Relaxed point defects in GeBe2Te4 (I-42m)

Each is one defect in a periodic cell, named by the atoms that it adds and removes. Nearby atoms may have rearranged, and its site needn't be the most stable one. Unless it was free, the lattice is the bulk crystal's, which may come from another functional.

One Ge vacancy (Be18Ge8Te36), relaxed in r2SCAN+rVV10:
62
Lattice="0 0 11.3263 8.592 8.592 -5.6631 -8.592 8.592 5.6631" pbc="T T T"
Te 7.57 7.57 -4.066
Be 5.777 8.638 -2.766
Te 4.191 7.25 -1.509
Ge 5.635 5.635 -0.082
Ge 0 5.709 -0.001
Ge 0 11.475 -0.001
Te 7.164 7.164 1.313
Te 4.137 4.137 1.447
Te 1.534 7.267 1.429
Te -1.534 9.917 1.429
Te -1.527 4.167 1.454
Te 4.192 9.933 1.508
Te 1.527 13.017 1.454
Te 1.022 1.022 1.597
Be 2.874 5.745 2.804
Be 5.778 8.545 2.764
Be 0 8.592 2.831
Be -2.874 11.439 2.804
Be -0.046 2.815 2.897
Be -2.847 5.718 2.858
Be 2.847 11.466 2.858
Be 0.046 14.369 2.897
Te 1.342 4.401 4.154
Te -4.454 4.454 4.214
Te -1.325 7.058 4.233
Te 4.425 7.066 4.207
Te -4.425 10.118 4.207
Te 1.325 10.126 4.233
Te -1.342 12.783 4.154
Te -1.429 1.429 4.346
Ge 2.957 2.957 5.581
Ge -2.957 2.957 5.744
Ge -2.883 8.592 5.662
Ge 2.883 8.592 5.662
Te 1.428 1.428 6.976
Te 4.455 4.455 7.11
Te -4.425 7.065 7.118
Te 1.325 7.058 7.092
Te -1.325 10.126 7.092
Te 4.425 10.119 7.118
Te -1.341 4.4 7.171
Te 1.341 12.784 7.171
Be 0.047 2.814 8.427
Be -0.047 14.37 8.427
Be -2.874 5.745 8.521
Be 2.847 5.718 8.467
Be 0 8.592 8.494
Be 2.874 11.439 8.521
Be -2.847 11.466 8.467
Be -5.777 8.546 8.561
Te -1.022 1.022 9.728
Te -4.191 9.934 9.817
Te -4.138 4.138 9.877
Te 1.526 4.167 9.87
Te -1.534 7.267 9.896
Te 1.534 9.917 9.896
Te -1.526 13.017 9.87
Te -7.163 7.163 10.01
Ge -5.635 5.635 11.407
Te -4.192 7.251 12.834
Be -5.778 8.639 14.09
Te -7.57 7.57 15.391
